Relaxed point defects in MnFe3Si4 (Im-3m)

Each is one defect in a periodic cell, named by the atoms that it adds and removes. Nearby atoms may have rearranged, and its site needn't be the most stable one. Unless it was free, the lattice is the bulk crystal's, which may come from another functional.

One Fe vacancy (Fe23Mn8Si32), relaxed in r2SCAN:
63
Lattice="5.4659 5.4659 -5.4659 5.4659 5.4659 5.4659 5.4659 -5.4659 5.4659" pbc="T T T"
Mn 2.733 2.733 -2.733
Fe 5.466 2.733 -2.733
Fe 5.466 5.429 -2.733
Fe 8.192 5.478 -2.733
Si 4.092 1.372 -1.36
Si 6.84 1.372 -1.36
Si 6.84 4.094 -1.36
Si 9.558 4.106 -1.372
Si 9.564 6.826 -1.36
Fe 2.733 0 0
Fe 8.199 0 0
Mn 10.932 0.018 0.018
Fe 5.466 2.733 0.012
Fe 8.205 2.733 0.012
Mn 10.932 5.448 0.018
Fe 8.199 5.466 0
Si 4.092 -1.36 1.372
Si 6.84 -1.36 1.372
Si 4.098 1.36 1.36
Si 6.833 1.36 1.36
Si 9.604 1.394 1.394
Si 12.259 1.394 1.394
Si 6.833 4.106 1.36
Si 9.604 4.072 1.394
Si 12.259 4.072 1.394
Si 6.84 6.826 1.372
Si 9.558 6.838 1.36
Mn 2.733 -2.733 2.733
Fe 5.466 -2.733 2.733
Fe 5.466 0.012 2.733
Fe 8.205 0.012 2.733
Fe 5.466 2.733 2.733
Mn 8.217 2.733 2.733
Mn 13.647 2.733 2.733
Fe 5.466 5.454 2.733
Fe 8.205 5.454 2.733
Fe 10.932 5.503 2.733
Fe 13.658 5.454 2.733
Si 6.84 -1.36 4.094
Si 9.558 -1.372 4.106
Si 6.833 1.36 4.106
Si 9.604 1.394 4.072
Si 12.259 1.394 4.072
Si 6.833 4.106 4.106
Si 9.604 4.072 4.072
Si 12.259 4.072 4.072
Si 15.03 4.106 4.106
Si 6.84 6.826 4.094
Si 15.024 6.826 4.094
Fe 5.466 -2.733 5.429
Mn 10.932 0.018 5.448
Mn 10.932 5.448 5.448
Fe 8.192 -2.733 5.478
Fe 8.199 0 5.466
Fe 5.466 2.733 5.454
Fe 8.205 2.733 5.454
Fe 10.932 2.733 5.503
Fe 13.658 2.733 5.454
Si 9.564 -1.36 6.826
Si 6.84 1.372 6.826
Si 9.558 1.36 6.838
Si 6.84 4.094 6.826
Si 15.024 4.094 6.826
